Relaxed structures: amorphous Zr53Ti47 oxide

A learned potential made each cell by melting and quenching, and DFT then relaxed it at 0 K.

A cell of the glass, with its volume free (O68Ti16Zr18), relaxed in r2SCAN+rVV10:
102
Lattice="10.7886 0 0 0 10.7886 0 0 0 10.7886" pbc="T T T"
Ti 8.256 1.874 0.176
Ti 8.34 4.947 0.317
O 1.878 10.12 0.547
O 7.031 3.374 0.64
Zr 0.775 3.276 0.744
O 9.883 6.123 0.697
Zr 5.509 0.295 0.77
O 2.558 2.187 1.006
O 9.414 9.002 0.985
O 6.596 9.474 1.034
O 1.501 5.26 1.06
Ti 3.105 6.143 1.382
O 3.318 8.012 1.421
O 9.794 2.535 1.456
O 7.736 0.904 1.724
O 5.117 2.186 1.703
O 4.576 5.143 1.674
Ti 5.967 3.812 2.036
O 7.52 5.276 2.058
Ti 9.95 7.413 2.094
Ti 7.929 9.618 2.237
O 4.042 10.781 2.235
Zr 2.35 9.581 2.459
O 1.456 3.348 2.828
O 8.342 7.862 2.899
Zr 3.461 1.901 3.009
O 0.758 8.101 3.006
O 1.76 0.596 3.213
Zr 8.965 1.75 3.292
O 2.678 6.14 3.338
O 10.178 6.034 3.413
O 9.344 10.505 3.403
O 7.164 3.119 3.475
O 4.634 3.607 3.734
O 6.721 9.678 3.686
Zr 8.25 5 3.919
O 5.821 6.267 3.92
O 9.663 3.586 4.031
Ti 4.242 5.395 4.011
Ti 0.745 3.261 4.441
Ti 0.852 6.701 4.491
Zr 6.763 7.962 4.633
O 3.073 9.735 4.583
O 4.954 1.028 4.681
O 10.682 1.525 4.76
O 7.946 1.193 5.035
O 2.454 2.388 5.033
O 8.219 6.565 5.064
Zr 1.645 0.455 5.287
Zr 6.372 2.444 5.408
O 0.854 4.818 5.477
Zr 9.137 10.386 5.491
Ti 4.497 10.274 5.625
O 4.053 5.477 5.796
O 2.051 7.375 5.828
O 10.456 7.374 5.77
O 7.155 4.346 5.878
O 5.26 8.546 5.939
O 0.317 9.885 5.95
O 8.056 8.834 6.062
O 4.898 3.218 6.542
O 3.26 0.323 6.698
Ti 8.857 6.997 6.791
Ti 5.685 5.17 6.979
O 1.166 1.846 7.245
O 7.054 6.709 7.25
Zr 3.256 2.416 7.277
O 9.403 5.283 7.34
Zr 2.941 6.341 7.341
O 9.089 0.305 7.427
O 7.202 2.136 7.446
Zr 0.757 8.416 7.374
O 5.912 10.504 7.393
Zr 0.452 4.268 7.635
O 2.516 4.296 7.653
O 9.796 2.828 7.814
O 4.786 6.572 7.936
Zr 6.024 8.394 8.057
Zr 8.045 3.968 8.192
O 0.963 6.315 8.151
O 9.667 8.024 8.153
O 2.644 8.366 8.162
Ti 7.294 0.475 8.303
Ti 10.593 1.173 8.376
O 6.071 4.341 8.439
O 0.44 10.156 8.649
O 7.631 9.38 9.013
O 3.381 1.997 9.166
O 0.491 4.381 9.723
O 7.798 5.703 9.7
O 4.993 8.416 9.684
Zr 9.588 9.332 9.778
O 9.231 0.651 9.904
O 6.725 1.147 10.007
O 0.771 1.766 10.004
O 8.879 3.425 10.019
Ti 0.912 6.218 10.18
O 2.796 6.507 10.211
O 0.572 7.993 10.186
Zr 3.098 8.672 10.152
O 4.024 10.641 10.288
Ti 2.479 1.03 10.407

A cell of the glass, with its volume free (O68Ti16Zr18), relaxed in r2SCAN+rVV10:
102
Lattice="10.753 0 0 0 10.753 0 0 0 10.753" pbc="T T T"
O 8.047 1.357 0.023
Zr 3.022 0.665 0.235
Ti 10.055 1.798 0.174
O 1.086 5.908 0.246
Zr 5.019 5.974 0.227
Zr 1.966 3.876 0.31
Zr 7.459 3.214 0.61
O 0.166 8.509 0.685
Zr 6.434 8.616 0.765
O 4.857 10.656 0.843
O 5.71 4.193 0.898
O 3.457 2.523 0.973
Ti 8.652 6.484 1.22
O 6.816 6.627 1.228
O 3.352 5.028 1.311
O 4.662 7.765 1.353
O 8.515 8.397 1.458
O 8.375 4.627 1.712
O 2.105 7.731 1.749
O 1.923 0.021 1.807
O 9.599 2.295 1.856
O 7.163 10.285 1.927
O 6.304 2.13 2.049
O 0.805 4.118 2.057
Ti 1.076 5.991 2.113
Ti 1.045 9.311 2.22
Ti 5.575 0.475 2.428
Zr 4.626 3.573 2.556
O 10.112 6.236 2.611
Zr 9.696 3.956 3.138
Zr 3.716 7.505 3.11
Ti 8.327 9.514 3.135
O 10.167 9.74 3.183
O 4.846 5.685 3.275
O 4.264 1.41 3.365
O 5.053 9.431 3.357
O 2.111 6.123 3.728
O 1.86 9.015 3.903
O 3.035 3.64 3.973
O 7.583 8.013 3.952
O 5.992 3.67 4.38
O 8.835 2.616 4.514
O 7.381 10.443 4.46
O 0.888 1.022 4.624
Zr 2.736 1.733 4.638
O 8.219 5.286 4.704
O 0.238 4.128 4.755
Ti 5.948 8.836 4.847
O 4.534 7.576 4.93
Ti 1.986 4.891 5.137
Zr 5.405 5.589 5.239
Zr 0.411 9.707 5.154
Ti 7.341 3.167 5.527
Ti 8.378 6.883 5.467
O 10.056 7.88 5.473
O 9.664 0.3 5.94
Zr 10.511 2.33 5.975
O 6.567 7.137 6.085
O 3.288 0.753 6.224
O 1.823 3.073 6.195
O 3.73 5.118 6.16
O 6.598 1.625 6.26
O 5.555 9.866 6.308
Ti 7.911 10.734 6.34
O 1.557 6.172 6.416
O 6.511 4.4 6.831
O 7.888 9.06 6.909
O 1.149 9.383 6.942
O 9.005 3.299 6.98
O 8.776 6.373 7.245
Zr 4.872 0.802 7.423
Zr 10.742 7.15 7.387
O 4.231 2.83 7.488
O 4.361 7.523 7.582
O 0.651 1.537 7.779
Ti 2.404 2.528 7.925
Zr 3.107 6.13 8.008
Zr 6.114 8.347 7.964
O 8.168 0.696 8.089
Ti 5.737 3.713 8.368
O 0.042 5.351 8.363
Zr 9.025 4.656 8.485
O 1.585 7.408 8.654
O 10.183 8.738 8.698
Zr 0.898 10.419 8.654
O 5.566 10.168 8.797
O 2.991 0.939 8.867
O 2.279 3.977 8.989
O 4.718 5.026 9.048
O 5.892 1.921 9.11
Ti 7.141 0.493 9.457
O 7.211 4.204 9.52
O 6.003 7.503 9.787
O 7.668 9.457 10.004
O 9.603 3.357 10.123
O 3.371 6.83 10.076
O 2.141 9.615 10.083
O 10.196 10.724 10.19
O 9.037 6.738 10.279
Ti 9.467 8.912 10.344
Ti 1.84 7.669 10.435
O 1.18 1.933 10.71

A cell of the glass, with its volume free (O68Ti16Zr18), relaxed in r2SCAN+rVV10:
102
Lattice="10.5385 0 0 0 10.5385 0 0 0 10.5385" pbc="T T T"
Zr 6.702 3.283 0.102
O 3.942 0.093 0.24
O 8.641 3.909 0.153
O 4.139 6.018 0.205
Zr 5.885 7.279 0.206
Ti 2.33 9.652 0.213
O 8.971 0.306 0.278
Zr 0.316 1.622 0.321
O 1.582 3.036 0.327
O 9.912 6.634 0.276
Zr 9.013 8.588 0.291
O 4.758 2.851 0.611
Zr 3.178 4.163 0.701
O 0.446 8.831 0.666
Ti 1.276 6.943 0.778
Ti 8.585 5.505 0.97
O 6.587 5.133 1.282
O 7.68 7.549 1.439
O 1.49 0.292 1.694
O 7.011 2.107 1.714
Zr 5.053 1.072 1.847
O 1.719 5.455 1.759
O 2.433 8.277 1.869
Ti 8.211 0.783 2.092
O 9.815 1.997 2.107
O 5.271 7.528 2.222
O 6.604 10.229 2.171
O 9.023 9.472 2.479
O 4.131 4.555 2.589
O 9.271 4.998 2.635
O 3.329 2.15 2.651
O 0.183 7.211 2.662
Ti 5.612 5.622 2.875
Zr 0.494 9.206 2.875
O 3.932 10.244 2.982
Zr 7.157 8.569 3.259
Ti 2.478 0.744 3.519
Ti 0.556 5.667 3.575
Zr 3.741 8.195 3.608
O 5.644 1.678 3.808
O 7.182 6.639 3.823
O 8.346 1.044 3.925
O 6.258 4.261 3.946
O 0.584 0.644 3.965
Ti 10.034 2.11 3.981
Zr 4.408 3.197 4.223
O 0.795 3.511 4.165
O 4.548 6.306 4.345
O 2.072 9.305 4.275
Zr 8.169 5.047 4.486
O 1.986 6.685 4.532
O 5.551 8.742 4.467
O 8.744 3.129 5.031
O 10.01 5.811 4.986
O 2.928 1.65 5.135
O 10.136 8.689 5.066
Zr 6.868 1.27 5.435
O 3.02 4.237 5.49
O 7.563 9.749 5.497
Ti 3.506 6.032 5.768
O 5.074 0.254 5.934
Ti 1.563 3.099 5.95
O 3.669 8.039 5.97
O 5.335 2.899 6.121
Zr 1.459 8.231 6.053
O 0.038 1.964 6.174
O 7.667 4.766 6.447
Ti 8.98 8.811 6.483
Zr 5.644 8.869 6.552
O 7.413 7.592 6.763
O 1.857 10.103 6.892
Ti 3.58 0.683 6.957
O 0.642 4.306 7.037
Zr 9.163 3.39 7.108
O 4.735 5.469 7.083
O 7.815 1.858 7.2
O 2.14 6.495 7.187
O 9.706 10.341 7.232
O 10.415 7.583 7.344
O 2.167 2.042 7.467
Ti 0.719 0.831 7.72
Ti 4.807 3.483 7.824
Zr 7.03 5.985 7.945
O 6.611 10.116 7.92
O 4.143 9.733 8.004
Ti 0.34 5.905 8.08
O 4.511 1.664 8.287
O 9.213 5.197 8.285
O 5.355 7.262 8.635
O 6.309 4.016 8.717
Zr 8.279 0.451 8.783
O 9.951 1.938 8.825
Zr 3.485 6.343 8.815
O 3.516 4.259 8.995
O 8.667 8.98 8.963
Ti 5.32 10.519 9.288
O 1.291 0.257 9.543
O 1.435 5.887 9.609
O 6.635 1.324 9.805
O 7.508 6.395 9.835
O 2.613 8.089 9.87
O 6.075 9.208 10.337

A cell of the glass, with its volume free (O68Ti16Zr18), relaxed in r2SCAN+rVV10:
102
Lattice="10.6874 0 0 0 10.6874 0 0 0 10.6874" pbc="T T T"
O 1.907 4.351 0.146
O 0.199 9.13 0.502
Zr 9.084 9.903 0.517
Zr 1.268 7.486 0.588
O 5.412 8.4 0.675
O 2.627 9.353 0.736
O 6.401 1.574 0.796
O 8.915 4.92 0.837
O 6.561 6.094 0.759
O 3.218 6.952 0.789
O 2.416 1.704 0.854
Ti 5.929 10.569 0.861
O 8.417 7.729 1.148
Ti 5.937 3.393 1.246
Ti 3.128 3.463 1.236
O 4.526 4.732 1.213
Zr 0.156 4.347 1.268
Ti 1.486 10.679 1.273
Ti 4.855 6.659 1.453
O 10.415 0.461 1.855
Ti 8.023 6.099 1.891
O 7.621 10.149 1.931
O 0.333 6.315 2.106
O 4.529 2.555 2.371
O 10.092 3.124 2.544
O 2.028 3.947 2.616
O 6.806 4.215 2.573
O 5.3 10.575 2.656
O 1.444 8.602 2.92
O 2.493 0.364 2.98
O 5.309 6.924 3.137
Ti 6.94 10.304 3.654
Zr 10.155 1.647 3.801
O 7.975 6.045 3.778
Ti 0.693 7.117 3.836
Zr 4.149 1.249 3.858
O 8.186 0.926 4.097
O 2.6 6.533 4.08
Ti 6.262 4.903 4.34
Ti 2.175 9.66 4.292
O 4.454 5.012 4.532
O 9.85 7.926 4.536
O 7.3 8.808 4.51
Zr 2.447 4.422 4.556
O 0.497 5.385 4.58
O 3.93 8.888 4.604
O 0.421 10.64 4.602
Ti 4.242 7.097 4.75
O 0.932 2.678 4.904
O 5.783 0.6 5.111
O 3.51 2.729 5.091
O 6.534 3.398 5.182
Ti 7.948 7.194 5.312
O 9.177 2.845 5.374
O 3.023 0.312 5.603
O 6.243 6.468 5.642
O 1.441 8.464 5.578
Zr 10.197 9.439 5.943
Zr 7.539 1.837 5.989
Zr 10.334 4.312 6.022
O 9.06 5.958 6.295
O 8.761 0.189 6.568
Zr 2.146 2.022 6.619
O 3.66 6.932 6.592
O 1.764 4.11 6.658
O 8.588 8.31 6.849
Zr 4.777 10.46 6.872
O 0.424 1.136 7.326
O 1 6.41 7.449
Ti 1.952 8.015 7.476
O 6.13 9.15 7.512
O 5.408 4.299 7.567
O 6.403 0.972 7.665
O 0.265 8.818 7.738
Ti 4.681 5.961 7.818
O 3.923 1.479 7.868
O 7.804 2.971 7.946
O 3.391 9.329 7.907
O 10.138 4.504 8.052
Zr 9.741 6.922 8.125
Zr 7.847 9.954 8.119
Zr 5.763 2.749 8.646
O 3.337 5.352 8.744
O 1.858 2.619 8.754
Zr 1.458 4.752 8.816
O 8.066 6.045 9.041
Ti 0.153 1.438 9.108
O 5.264 7.172 9.109
O 2.119 7.784 9.34
O 8.841 8.465 9.341
O 9.287 0.462 9.529
Zr 8.609 4.096 9.451
Ti 3.127 1.403 9.742
O 1.407 0.371 9.883
Zr 3.852 8.692 9.919
O 0.206 6.136 9.993
Zr 7.08 7.592 10.126
O 4.46 0.034 10.158
O 4.274 2.769 10.222
O 10.265 3.044 10.187
O 6.723 3.714 10.213
O 7.087 9.814 10.161

A cell of the glass, with its volume free (O68Ti16Zr18), relaxed in r2SCAN+rVV10:
102
Lattice="10.6206 0 0 0 10.6206 0 0 0 10.6206" pbc="T T T"
O 0.532 1.194 0.053
O 5.2 9.212 0.189
O 3.542 7.329 0.316
O 2.671 10.457 0.349
O 10.069 6.522 0.571
O 10.103 3.472 0.842
O 6.751 6.477 0.79
O 1.636 4.988 0.92
Zr 3.694 5.38 0.929
Zr 7.038 8.49 0.888
Zr 9.164 1.534 1.249
O 7.316 2.73 1.173
Ti 7.146 4.811 1.374
O 7.454 0.142 1.518
Ti 6.044 1.213 1.596
Ti 1.463 0.454 1.733
Ti 10.524 5.155 1.705
O 10.285 10.392 1.715
O 1.843 2.259 1.822
Zr 10.451 8.276 1.788
Zr 3.939 8.764 1.886
O 5.369 4.477 2.02
O 4.581 0.245 2.309
O 8.608 5.099 2.408
O 8.519 8.172 2.445
O 1.796 9.217 2.435
O 3.546 6.779 2.553
O 5.915 8.483 2.648
O 0.748 6.713 2.836
O 3.04 4.361 3.061
O 9.612 1.841 3.288
O 5.906 2.076 3.321
O 0.165 4.251 3.413
Ti 4.834 3.526 3.679
Ti 2.354 5.986 3.73
O 1.26 0.732 3.751
Zr 1.636 2.863 3.797
O 3.624 9.261 3.979
Zr 7.375 8.312 4.122
O 3.599 2.242 4.156
O 8.163 10.338 4.318
Zr 4.629 0.425 4.45
Ti 9.144 4.743 4.412
O 10.493 9.268 4.355
Ti 1.887 9.611 4.449
Ti 9.783 0.548 4.56
O 7.544 3.956 4.567
O 6.492 6.627 4.656
O 9.172 6.544 4.818
O 3.79 6.391 4.985
O 5.959 9.581 5.15
O 1.667 5.193 5.269
O 5.166 4.103 5.406
O 1.692 8.116 5.592
O 2.885 0.191 5.726
Ti 5.422 5.968 5.844
O 5.897 1.378 5.94
O 8.473 1.522 5.929
O 1.621 2.642 5.865
Zr 10.218 7.842 5.936
Ti 7.213 0.012 6.039
O 9.705 3.99 6.01
O 0.135 0.535 6.328
Zr 6.968 3.179 6.331
O 8.289 8.673 6.262
Zr 2.631 6.625 6.699
Ti 1.928 1.159 6.978
Zr 0.784 4.187 7.029
O 0.527 6.247 7.105
O 6.761 5.287 7.156
O 4.635 6.95 7.247
O 2.934 4.645 7.519
Zr 9.389 1.447 7.836
O 7.554 0.008 7.864
O 10.352 8.341 7.935
O 8.105 3.033 8.034
O 3.3 1.933 8.17
O 0.574 2.391 8.267
O 5.697 3.09 8.27
O 4.482 9.605 8.317
O 1.985 10.442 8.404
Zr 8.425 8.835 8.484
O 2.391 7.321 8.616
Ti 4.078 3.861 8.698
O 8.832 6.506 8.688
Ti 7.186 5.915 8.848
O 9.872 10.427 8.882
O 6.606 7.711 9.012
O 0.641 4.751 9.11
Zr 0.382 6.808 9.214
Zr 4.442 7.774 9.16
Zr 3.966 0.425 9.436
O 4.742 5.437 9.61
Ti 7.052 2.658 9.67
Ti 0.814 10.137 9.704
O 8.526 1.595 9.889
O 7.377 4.467 10.094
O 3.266 3.487 10.336
O 5.554 1.491 10.376
Zr 1.186 3.197 10.35
O 0.794 8.498 10.513
O 8.694 8.801 10.466

A cell of the glass, with its volume free (O68Ti16Zr18), relaxed in r2SCAN+rVV10:
102
Lattice="10.8752 0 0 0 10.8752 0 0 0 10.8752" pbc="T T T"
O 6.859 2.687 0.02
Ti 4.725 6.701 0.135
O 0.477 2.928 0.423
O 8.889 4.527 0.395
O 0.97 8.95 0.371
O 5.968 0.369 0.713
Zr 2.536 2.158 0.819
O 5.063 5.214 1.01
O 3.283 9.786 1.046
Zr 10.159 8.758 1.388
O 4.429 2.578 1.559
O 4.788 7.854 1.551
O 1.084 0.878 1.652
Ti 6.277 2.094 1.659
O 8.739 7.173 1.693
Ti 9.531 5.461 1.752
O 9.578 10.68 1.844
Zr 10.234 2.098 1.872
O 0.405 6.504 1.854
Zr 2.422 8.006 1.856
Zr 5.034 9.854 2.03
O 8.177 1.83 2.306
O 2.319 3.82 2.265
O 6.92 9.094 2.514
O 10.584 4.098 2.647
Zr 4.305 4.458 2.703
O 2.889 6.174 2.78
O 0.948 9.205 2.894
Ti 1.261 5.185 3.039
O 6.135 3.323 3.12
O 8.308 5.241 3.127
Zr 8.001 10.731 3.142
O 5.91 0.59 3.229
Ti 1.417 0.219 3.37
O 3.05 0.89 3.372
Zr 7.556 7.249 3.382
O 3.586 9.115 3.459
O 5.918 5.803 3.717
O 9.212 8.739 3.651
O 0.083 1.65 3.78
O 0.531 6.895 4.395
Ti 10.827 8.642 4.534
O 3.922 3.542 4.62
Zr 7.295 4.121 4.582
Zr 4.574 1.493 4.701
O 8.615 0.377 4.939
O 5.988 8.174 4.929
O 1.608 4.744 4.961
O 0.753 10.393 5.055
Ti 9.821 1.647 5.29
O 8.96 3.216 5.273
O 8.007 6.455 5.335
O 3.813 6.682 5.256
Zr 4.012 8.876 5.321
Ti 5.569 6.457 5.449
O 6.272 2.286 5.641
O 4.611 10.677 5.74
Ti 1.715 6.484 5.881
O 2.078 8.405 5.995
O 2.889 1.802 6.114
Ti 2.666 3.606 6.11
O 6.135 4.738 6.193
O 10.204 8.579 6.252
O 10.577 1.18 6.872
Zr 9.157 6.833 6.953
Zr 0.868 9.852 7.104
O 0.409 6.388 7.153
Ti 6.017 2.908 7.335
O 2.813 5.69 7.274
O 4.126 3.579 7.412
O 5.377 7.005 7.386
O 1.538 3.289 7.701
Ti 4.689 5.308 8.028
O 8.005 8.161 7.972
O 2.478 10.662 8.002
O 7.517 2.356 8.244
O 8.669 5.458 8.242
O 5.109 1.524 8.339
Zr 2.962 1.752 8.408
O 10.2 10.105 8.408
O 1.464 8.429 8.628
Ti 10.078 1.225 8.68
O 6.114 4.391 8.742
Ti 5.998 8.188 8.747
Zr 1.908 6.518 8.997
O 9.823 3.058 9.053
O 6.698 9.918 9.11
Ti 8.624 9.535 9.156
O 0.826 1.325 9.317
O 4.342 8.722 9.297
Ti 0.763 3.533 9.501
Zr 8.054 4.08 9.485
O 3.849 5.715 9.511
Zr 6.571 0.989 9.688
O 8.617 0.56 9.779
O 0.611 5.302 9.778
O 2.635 3.209 9.969
Zr 2.611 9.628 9.968
O 6.312 7.066 10.082
O 3.224 0.769 10.27
O 9.096 8.691 10.57
O 2.774 7.304 10.849
